Relaxed structures from a DFT study of antisite disorder in Al3Lu (Pm-3m); long-range order parameter 0.00, where 1 is ordered and 0 random

They can include metastable forms, forms that only their symmetry keeps from distorting, and reference structures, such as a clean host or a free molecule. Many lattices were held, and may come from another functional. Learned potentials proposed many of the starting structures, and made any amorphous part.

A periodic cell (156 Al and 52 Lu atoms), relaxed in PBEsol with the lattice free:
208
Lattice="0.3182 -11.4522 -9.0123 -0.04 -7.4065 13.1799 -18.4861 0.2737 0.2331" pbc="T T T"
Lu -8.857 -11.427 -8.371
Al -13.826 -11.343 -8.397
Al -3.474 -9.684 -7.524
Al -11.407 -11.89 -6.907
Al -15.817 -11.709 -6.584
Al -6.484 -11.603 -6.599
Al 0.191 -10.482 -6.624
Lu -2.267 -12.152 -6.424
Al -8.01 -9.403 -6.164
Al -3.943 -7.655 -5.967
Al -13.693 -10.51 -5.761
Al -17.993 -7.782 -5.39
Al -9.163 -11.959 -5.347
Lu -10.975 -9.52 -5.315
Al -4.632 -10.149 -5.087
Al -4.834 -12.768 -4.949
Al -2.034 -9.35 -4.882
Lu -1.567 -6.275 -4.901
Al -12.318 -12.579 -4.555
Al -16.203 -9.627 -4.493
Al -6.389 -7.917 -4.484
Al -11.436 -6.742 -4.528
Al -13.742 -8.034 -4.396
Al -2.009 -13.756 -4.164
Al -0.359 -11.431 -4.102
Lu -15.343 -12.856 -4.015
Lu -16.174 -6.094 -3.903
Al -4.412 -6.101 -3.849
Al -8.949 -8.508 -3.506
Lu -7.056 -10.967 -3.367
Lu -13.257 -4.533 -3.387
Al -8.774 -13.718 -3.109
Al -7.877 -5.973 -3.022
Al -5.985 -13.724 -2.88
Al -6.161 -3.923 -2.938
Lu -2.837 -3.778 -2.855
Al -10.384 -11.344 -2.848
Lu -3.263 -11.574 -2.731
Lu -13.725 -10.344 -2.655
Al -4.441 -8.784 -2.673
Lu -0.152 -8.565 -2.666
Al -0.314 -5.463 -2.381
Al -11.322 -8.788 -2.297
Al -16.737 -10.863 -2.184
Lu -18.062 -13.615 -2.054
Al -2.602 -6.871 -2.064
Al -12.798 -12.982 -1.999
Al -15.773 -8.408 -1.929
Al -16.426 -3.787 -1.914
Al -2.671 -14.407 -1.762
Al -6.966 -8.435 -1.775
Al -13.457 -7.153 -1.808
Al -10.915 -6.113 -1.676
Al -13.908 -2.366 -1.39
Al -0.64 -11.265 -1.333
Al -15.209 -12.699 -1.06
Lu -8.89 -3.886 -1.106
Lu -5.39 -6.122 -1.044
Al -7.367 -14.617 -0.759
Al -2.388 -9.458 -0.779
Al -4.889 -3.098 -0.797
Al -16.897 -6.301 -0.711
Lu -10.215 -13.383 -0.451
Al -4.86 -13.18 -0.465
Al -14.43 -4.975 -0.485
Al -11.972 -10.901 -0.36
Lu -9.069 -9.861 -0.373
Al -8.622 -6.815 -0.402
Al -11.865 -3.958 -0.395
Al -11.776 -1.108 -0.413
Lu -5.244 -10.102 -0.104
Al -0.8 -15.342 -0.009
Al -2.785 -5.089 -0.029
Al -2.327 -2.326 -0.042
Al -7.359 -12.156 0.124
Al -16.111 -1.969 0.078
Al -13.378 -14.439 0.174
Al -14.893 -10.515 0.208
Al -17.401 -9.205 0.176
Al -0.857 -7.252 0.17
Al -16.467 -14.614 0.284
Lu 0.049 -4.172 0.27
Al -7.059 -2.066 0.387
Al -4.535 -0.534 0.423
Al -17.386 -12.08 0.577
Lu -11.646 -8.078 0.575
Lu -2.156 -12.764 0.696
Al -3.372 -15.365 0.774
Lu -14.893 -7.765 0.832
Al -3.56 -7.711 0.784
Al -7.085 -4.857 1.032
Al -0.063 -1.377 1.019
Al -9.103 -15.669 1.145
Al -6.705 -7.797 1.265
Al -10.183 -2.586 1.28
Lu -6.091 -15.296 1.827
Al -0.552 -10.587 1.782
Al -13.101 -5.71 1.78
Lu -13.58 -2.671 1.779
Lu -17.469 -16.714 1.949
Al -3.109 -10.249 1.873
Lu -9.998 -5.452 1.918
Al -16.003 -5.379 1.929
Al -4.893 -2.81 1.915
Al -13.771 -12.484 1.992
Al -4.63 -5.589 1.955
Lu -5.191 -12.224 2.311
Al -7.379 -10.303 2.313
Al -13.449 -9.838 2.309
Al -7.792 -17.587 2.413
Al -8.429 -13.208 2.36
Lu -10.732 -11.152 2.36
Al -9.288 -8.434 2.443
Al -17.459 -7.801 2.444
Al -2.323 -3.824 2.443
Al -14.977 -14.977 2.553
Lu -11.577 -14.66 2.589
Al -0.317 -5.717 2.607
Al -16.433 -2.919 2.574
Al -13.255 -17.089 2.739
Al -1.287 -15.229 2.679
Al -3.8 -17.087 2.81
Al -1.657 -8.304 2.761
Al -17.376 -13.447 2.914
Lu -16.308 -10.535 2.983
Lu -7.713 -2.946 3.291
Lu -4.741 -8.443 3.493
Al -6.903 -6.133 3.48
Al -0.016 -2.306 3.591
Al -1.396 -12.592 3.681
Al -10.734 -3.053 3.788
Lu -1.303 -17.974 3.95
Al -2.713 -6.303 4.039
Lu -11.719 -8.274 4.113
Lu -14.943 -7.288 4.078
Al -12.104 -5.272 4.142
Lu -3.84 -14.451 4.241
Lu -8.684 -15.54 4.311
Al -14.403 -4.001 4.292
Al -16.767 -18.003 4.449
Al -12.548 -12.588 4.397
Al -6.097 -17.07 4.504
Al -15.217 -12.916 4.607
Al -3.608 -11.036 4.572
Lu -4.614 -4.232 4.634
Al -17.515 -15.458 4.708
Al -9.793 -12.807 4.674
Al -0.437 -10.24 4.668
Al -7.269 -8.766 4.723
Al -11.384 -17.034 4.811
Al -9.189 -6.761 4.771
Al -16.907 -4.554 4.837
Al -13.657 -15.414 4.935
Al -13.921 -10.294 4.922
Al -9.454 -10.16 4.928
Lu 0.051 -7.316 4.94
Lu -6.869 -11.844 5.004
Al -1.055 -4.567 5.035
Al -2.541 -8.679 5.646
Al -1.414 -15.253 5.663
Al -7.375 -4.833 5.828
Al -11.298 -14.565 5.887
Al -6.332 -14.67 5.965
Al -16.472 -9.484 5.993
Al -5.287 -6.835 6.081
Lu -17.734 -12.574 6.171
Al -11.726 -3.597 6.256
Al -11.286 -6.427 6.364
Al -13.783 -5.621 6.415
Al -5.32 -9.676 6.491
Al -15.651 -15.115 6.615
Al -4.018 -12.454 6.78
Al -16.08 -7.032 6.839
Lu -11.537 -11.36 6.85
Al -15.466 -3.654 6.945
Al -13.611 -13.471 7.016
Al -1.862 -10.975 7.029
Al -10.409 -8.724 6.974
Al -7.675 -7.608 7.064
Lu -2.543 -5.95 7.103
Lu -13.428 -8.44 7.218
Lu -8.832 -13.923 7.325
Al -14.954 -11.276 7.317
Al -9.551 -4.749 7.37
Al -17.911 -5.189 7.633
Al -5.246 -4.424 7.57
Al -6.381 -12.494 7.819
Lu -0.308 -8.446 7.814
Lu -8.261 -10.335 8.138
Al -3.196 -8.748 8.332
Al -7.218 -5.815 8.877
Lu -11.935 -5.369 8.949
Al -18.215 -11.026 8.952
Al -9.515 -7.106 8.972
Al -5.802 -8.942 9.076
Lu -15.817 -9.252 9.192
Al -4.612 -6.463 9.204
Lu -15.139 -5.647 9.168
Al -10.2 -12.076 9.411
Al -1.869 -6.526 9.911
Lu -11.055 -9.357 10.021
Al -13.377 -7.731 10.131
Al -8.169 -8.76 10.841
Lu -0.049 -9.06 11.127
Al -3.379 -8.371 11.109
Al -5.943 -7.509 11.372
Al -10.759 -6.339 11.436
Al -15.68 -7.394 11.455

A periodic cell (156 Al and 52 Lu atoms), relaxed in PBEsol with the lattice free:
208
Lattice="-12.5273 -7.638 -4.5709 -8.7997 4.8458 13.0085 -5.1181 12.5453 -8.4877" pbc="T T T"
Lu -15.387 5.14 -10.847
Al -13.16 3.593 -9.434
Al -14.8 8.004 -9.287
Al -15.528 2.503 -9.124
Al -17.53 5.51 -8.68
Al -12.158 8.529 -8.495
Lu -9.028 8.259 -8.381
Al -5.452 12.013 -7.869
Al -17.578 8.04 -7.84
Lu -14.269 5.698 -7.474
Lu -15.341 0.11 -7.332
Al -7.97 10.803 -7.291
Al -11.25 6.343 -7.173
Al -6.395 8.576 -7.056
Al -16.7 3.109 -6.886
Al -11.565 3.638 -6.927
Al -14.027 2.758 -6.762
Lu -19.89 6.552 -6.521
Al -15.345 8.623 -6.421
Al -10.662 9.213 -6.293
Al -12.757 -1.284 -6.174
Al -16.939 5.999 -6.113
Al -10.314 0 -6.004
Al -12.894 7.728 -5.697
Al -9.342 4.872 -5.548
Al -5.576 10.794 -5.279
Al -12.897 10.332 -5.207
Al -10.411 11.659 -5.222
Al -12.544 -3.683 -4.956
Al -16.273 1.469 -4.768
Al -15.293 4.131 -4.784
Al -7.888 12.237 -4.828
Al -5.154 7.999 -4.719
Lu -8.107 9.22 -4.67
Al -15.04 -1.14 -4.609
Lu -18.54 4.058 -4.61
Al -10.307 7.155 -4.554
Lu -17.696 8.531 -4.609
Lu -13.026 1.141 -4.52
Lu -12.396 5.017 -4.51
Al -10.236 2.485 -4.406
Al -14.97 6.751 -4.351
Lu -21.439 8.869 -4.369
Al -10.65 -1.877 -4.299
Lu -7.149 3.165 -4.116
Al -8.477 0.369 -3.909
Al -9.382 -4.527 -3.682
Al -7.683 6.416 -3.691
Al -14.962 9.349 -3.677
Al -10.895 9.607 -3.593
Al -14.599 -3.892 -3.191
Lu -5.534 -0.214 -3.237
Al -18.573 1.452 -3.123
Al -19.498 6.745 -3.106
Al -5.151 5.779 -3.028
Lu -12.525 12.422 -3.047
Al -9.66 4.807 -2.856
Al -12.789 7.694 -2.914
Al -6.66 11.288 -2.802
Al -16.964 5.899 -2.688
Al -12.597 -5.706 -2.594
Al -13.264 -1.169 -2.566
Lu -17.158 11.24 -2.575
Al -11.969 2.953 -2.489
Al -4.661 2.959 -2.519
Al -16.555 3.226 -2.525
Al -10.792 0.087 -2.413
Al -15.318 0.742 -2.392
Al -2.617 4.877 -2.296
Al -19.531 9.554 -2.278
Al -11.559 -3.285 -2.234
Al -16.154 -1.907 -2.244
Al -14.36 4.775 -2.166
Lu -8.467 -2.074 -2.141
Al -5.558 -3.092 -2.047
Lu -9.406 11.433 -1.903
Al -9.124 2.403 -1.764
Al -19.062 4.148 -1.773
Lu -6.337 8.503 -1.763
Al -21.682 7.734 -1.713
Al -11.901 5.5 -1.565
Lu -9.879 7.648 -1.545
Al -14.449 10.817 -1.513
Al -18.347 -0.717 -1.446
Lu -16.867 8.476 -1.27
Al -10.412 14.321 -1.262
Al -11.957 9.897 -1.228
Lu -7.019 4.696 -1.095
Al -14.945 -5.363 -0.976
Al -12.948 1.016 -1.032
Al -6.697 1.602 -1.04
Al -2.194 2.56 -1.033
Lu -22.079 10.754 -0.902
Al -4.143 0.853 -0.821
Al -24.409 8.726 -0.841
Al -14.181 -2.872 -0.742
Al -23.56 6.087 -0.672
Al -17.331 1.579 -0.549
Al -18.782 6.359 -0.352
Al -15.039 2.762 -0.224
Al -13.257 7.753 -0.209
Al -4.276 4.244 -0.08
Al -9.655 4.945 -0.109
Al -19.04 11.175 -0.087
Al -11.79 12.258 -0.134
Al -9.38 0.265 0.004
Al -11.219 2.826 -0.018
Al -21.069 4.805 -0.034
Al -15.6 6.11 -0.01
Lu -17.072 -3.305 0.244
Lu -11.735 -1.676 0.225
Lu -5.983 -1.125 0.214
Al -8.377 9.695 0.239
Lu -15.187 -0.281 0.327
Al -5.306 6.722 0.311
Al -16.291 11.09 0.324
Al -19.781 8.71 0.433
Al -17.546 4.128 0.503
Al -13.274 4.702 0.588
Al -14.396 13.088 0.642
Al -19.516 2.265 0.68
Al -8.776 -2.13 0.79
Al -22.369 8.066 0.883
Al -18.526 -0.344 1.037
Al -13.695 10.255 0.99
Lu -12.084 15.099 1.035
Al -11.248 6.519 1.061
Al -2.429 0.946 1.21
Lu -8.415 2.753 1.253
Al -15.67 8.597 1.353
Lu -9.352 12.564 1.547
Al -12.019 0.952 1.623
Lu -8.349 6.965 1.621
Lu -11.022 9.38 1.64
Al -21.919 2.533 1.697
Al -14.478 -2.924 1.837
Lu -5.078 1.941 1.764
Al -16.941 13.44 1.824
Al -20.436 6.534 1.935
Al -6.29 4.643 2.001
Al -17.891 9.904 2.079
Al -15.386 4.464 2.246
Lu -23.038 5.211 2.269
Al -7.584 0.308 2.42
Al -14.151 2.206 2.377
Lu -17.507 6.47 2.35
Al -12.509 12.172 2.404
Al -18.762 -2.932 2.613
Al -16.724 -1.209 2.598
Lu -17.167 1.962 2.63
Lu -20.736 11.096 2.558
Lu -11.274 3.888 2.682
Al -19.72 3.98 2.673
Lu -13.582 6.936 2.69
Al -8.431 9.958 2.913
Lu -10.294 -0.774 3.128
Lu -20.399 0.373 3.121
Lu -15.455 11.419 3.226
Lu -14.368 14.414 3.358
Lu -14.051 -0.569 3.52
Al -19.329 8.292 3.67
Al -13.294 9.72 3.715
Al -10.748 6.521 3.774
Al -6.829 2.641 3.933
Al -15.96 8.537 3.938
Al -9.338 1.964 4.021
Al -10.726 10.979 4.123
Al -22.107 3.073 4.259
Al -15.554 5.792 4.483
Al -17.763 4.447 4.643
Lu -8.013 5.225 4.647
Al -4.685 1.288 4.734
Al -8.807 8.019 4.711
Al -15.096 2.955 4.765
Lu -20.776 5.8 4.823
Al -17.828 10.195 4.802
Al -16.9 -0.179 4.947
Lu -12.341 1.76 4.918
Al -19.563 2.614 5.105
Al -18.977 -2.064 5.249
Al -13.016 11.992 5.279
Lu -12.867 5.095 5.481
Al -21.447 -0.514 5.717
Al -10.351 3.758 5.661
Lu -11.758 8.564 5.768
Al -12.653 14.753 5.857
Lu -17.65 7.197 5.979
Al -14.532 7.642 6.002
Al -14.694 0.354 6.334
Al -19.008 0.436 6.431
Al -10.036 0.919 6.503
Al -7.969 2.722 6.512
Lu -15.316 10.452 6.474
Al -10.323 6.235 6.696
Lu -17.045 2.522 7.001
Al -15.478 5.307 7.119
Al -14.014 2.921 7.294
Al -12.437 0.839 7.809
Al -12.33 10.56 7.868
Al -13.002 6.734 7.981
Al -20.072 -1.316 8.05
Al -8.601 4.989 8.165
Lu -10.935 3.193 8.529
Al -10.756 8.222 8.571
Al -15.551 0.801 8.874
Al -11.39 5.722 9.91
Al -9.093 4.502 10.787
Al -12.044 3.293 11.44

A periodic cell (156 Al and 52 Lu atoms), relaxed in PBEsol with the lattice free:
208
Lattice="-3.9595 12.2509 0.2301 0.0449 -0.296 -17.2907 -17.4558 -4.6241 -0.0299" pbc="T T T"
Al -17.799 -1.01 -17.221
Al -5.496 -0.961 -17.114
Al -16.883 3.99 -17.109
Al -15.04 1.924 -16.977
Lu -8.814 -0.571 -16.81
Al -3.857 11.41 -16.677
Al -12.623 3.345 -16.641
Al -8.196 5.39 -16.64
Lu -12.565 -0.022 -16.435
Al -12.625 8.238 -16.428
Al -4.111 0.97 -15.959
Al -5.943 4.045 -15.788
Al -17.262 -3.121 -15.657
Lu -15.414 -0.918 -15.514
Lu -17.75 1.564 -15.541
Al -18.971 7.64 -15.549
Al -8.104 2.174 -15.377
Al -10.352 4.271 -15.373
Al -3.331 6.561 -15.41
Lu -6.251 7.191 -15.418
Al -14.742 4.004 -15.154
Al -13.184 -2.84 -15.088
Al -2.947 3.931 -15.125
Lu -19.433 4.529 -15.14
Al -16.663 5.744 -15.069
Al -12.531 5.915 -15.119
Al -10.972 9.981 -15.106
Lu -9.683 7.376 -15.042
Al -14.934 7.81 -14.991
Al -5.07 9.755 -14.952
Al -1.897 0.082 -14.925
Al -6.172 0.185 -14.575
Al -10.748 -1.618 -14.506
Lu -7.966 10.247 -14.464
Al -14.127 1.566 -14.301
Lu -10.803 1.465 -14.238
Al -18.045 -1.138 -14.02
Al -20.882 6.768 -13.817
Al -8.42 -0.63 -13.611
Lu -7.985 4.601 -13.649
Al -5.009 5.279 -13.372
Al -5.8 2.512 -13.341
Al -12.712 3.701 -13.303
Lu -12.665 8.404 -13.174
Al -4.182 8.049 -13.145
Lu -15.779 -2.98 -13.038
Al -10.826 5.755 -13.012
Lu -13.27 -0.936 -12.934
Lu -16.591 3.527 -12.877
Al -18.021 6.578 -12.91
Al -16.171 0.431 -12.83
Al -3.799 0.469 -12.758
Lu -14.574 5.947 -12.82
Lu -19.378 1.362 -12.636
Al -10.154 9.829 -12.644
Al -3.199 3.159 -12.496
Al -15.777 8.768 -12.467
Al -5.883 10.716 -12.459
Al -8.359 1.901 -12.366
Lu -7.137 7.521 -12.385
Al -1.158 1.178 -12.297
Al -19.357 4.37 -11.97
Al -10.573 3.151 -11.795
Lu -10.292 -0.482 -11.45
Al -20.697 6.597 -11.263
Al -17.988 -1.002 -11.163
Lu -6.359 0.197 -11.167
Lu -13.167 1.54 -11.131
Al -10.19 7.652 -11.107
Al -14.113 -3.823 -10.895
Al -4.493 6.58 -10.913
Al -8.97 5.263 -10.835
Al -15.197 -1.072 -10.653
Lu -6.21 4.02 -10.721
Al -12.036 9.899 -10.707
Lu -12.105 5.262 -10.567
Al -16.509 6.033 -10.643
Al -5.162 9.17 -10.607
Lu -8.167 10.002 -10.615
Al -14.755 3.934 -10.489
Al -14.173 7.895 -10.451
Al -2.092 -0.257 -10.173
Al -4.003 1.853 -10.151
Lu -16.718 1.701 -10.085
Al -3.034 4.526 -10.137
Al -12.474 -1.863 -9.915
Al -19.525 2.799 -9.783
Lu -16.932 -3.431 -9.721
Al -6.801 7.312 -9.521
Al -18.829 5.766 -9.236
Lu -9.366 2.738 -9.08
Al -8.449 -0.075 -9.04
Al -11.794 7.673 -8.918
Al -11.408 0.357 -8.766
Al -1.753 2.705 -8.68
Al -10.473 9.98 -8.626
Al -3.968 10.714 -8.65
Al -16.833 -0.644 -8.488
Al -4.665 -0.32 -8.527
Al -14.231 0.393 -8.503
Al -6.336 1.839 -8.524
Al -16.617 4.17 -8.528
Al -4.331 7.948 -8.417
Lu -9.807 -2.544 -8.265
Al -7.885 5.217 -8.337
Al -5.013 5.295 -8.303
Al -14.707 -2.431 -8.232
Lu -12.834 3.055 -8.232
Lu -14.107 5.937 -8.192
Lu -16.652 7.731 -8.186
Al -9.076 7.731 -8.101
Al -6.593 9.764 -8.144
Al -10.903 5.337 -7.811
Al -1.754 5.332 -7.825
Lu -1.965 0.248 -7.179
Al -3.97 2.744 -7.102
Al -16.744 1.775 -7.019
Al -17.03 -2.683 -6.887
Lu -19.409 3.52 -6.847
Al -7.527 -1.216 -6.721
Al -8.036 1.458 -6.55
Al -10.201 0.016 -6.479
Lu -12.543 -1.864 -6.429
Al -17.022 5.493 -6.365
Lu -19.611 7.005 -6.366
Lu -6.379 7.349 -6.418
Al -4.592 9.753 -6.363
Al -8.744 9.914 -6.373
Al -15.012 3.704 -6.169
Lu -6.583 3.852 -6.193
Al -15.302 -0.462 -6.144
Al -12.937 1.037 -6.126
Al -3.826 5.511 -5.901
Al -8.865 5.818 -5.858
Al -14.556 7.669 -5.927
Lu -11.247 7.848 -5.876
Lu -10.44 3.156 -5.77
Al -1.542 3.346 -5.798
Lu -5.344 0.508 -5.622
Al -12.791 5.183 -5.595
Al -9.479 -2.406 -5.263
Al -18.581 1.198 -4.854
Al -15.143 -2.81 -4.824
Al -16.995 7.613 -4.816
Al -17.619 -3.939 -4.555
Al -2.832 1.394 -4.563
Al -8.4 -0.126 -4.366
Al -15.766 1.761 -4.423
Al -8.313 8.153 -4.314
Lu -6.5 10.739 -4.26
Al -13.17 2.76 -4.176
Al -4.498 3.412 -4.194
Al -15.184 5.542 -4.115
Al -3.424 9.235 -4.137
Al -10.37 10.242 -4.15
Al -11.156 0.794 -4.028
Lu -17.863 4.034 -3.996
Al -16.797 -0.833 -3.853
Al -6.321 5.83 -3.948
Al -8.424 4.077 -3.752
Al -10.714 5.57 -3.771
Al -11.511 -2.019 -3.667
Al -6.863 1.975 -3.636
Lu -13.862 -0.381 -3.502
Al -12.974 7.07 -3.417
Al -19.281 6.833 -3.315
Lu -3.422 6.448 -3.002
Al -10.479 8.036 -2.782
Al -13.689 -3.36 -2.693
Al -10.799 3.177 -2.647
Lu -1.98 3.502 -2.585
Al -1.627 0.529 -2.378
Al -15.211 7.96 -2.255
Lu -6.007 8.289 -2.331
Al -13.015 4.615 -2.206
Al -8.531 10.186 -2.165
Al -6.847 -0.399 -2.148
Al -9.03 1.159 -2.145
Al -15.475 3.625 -2.122
Al -8.379 6.302 -2.138
Lu -12.874 9.739 -2.074
Lu -4.391 1.167 -2.021
Al -16.907 5.964 -2.007
Al -4.117 10.659 -1.995
Lu -17.487 1.468 -1.945
Al -6.007 3.999 -1.944
Lu -16.433 -2.922 -1.615
Al -11.25 -0.34 -1.617
Al -13.115 1.852 -1.613
Al -15.294 -0.066 -1.039
Al -8.613 3.757 -1.049
Al -19.308 3.567 -0.873
Lu -11.054 6.13 -0.626
Al -19.145 6.316 -0.619
Al -13.726 -2 -0.48
Al -5.092 6.144 -0.408
Al -10.548 9.254 -0.376
Al -6.654 1.861 -0.252
Al -2.403 5.563 -0.306
Al -4.071 3.476 -0.197
Al -8.168 8.236 -0.228
Al -1.93 1.701 -0.115
Lu -14.452 6.153 -0.144
Lu -6.582 10.819 -0.121
Al -11.038 -2.46 -0.013
Al -10.514 2.198 0.023
Al -4.263 8.826 0.049
Al -16.879 7.753 0.115
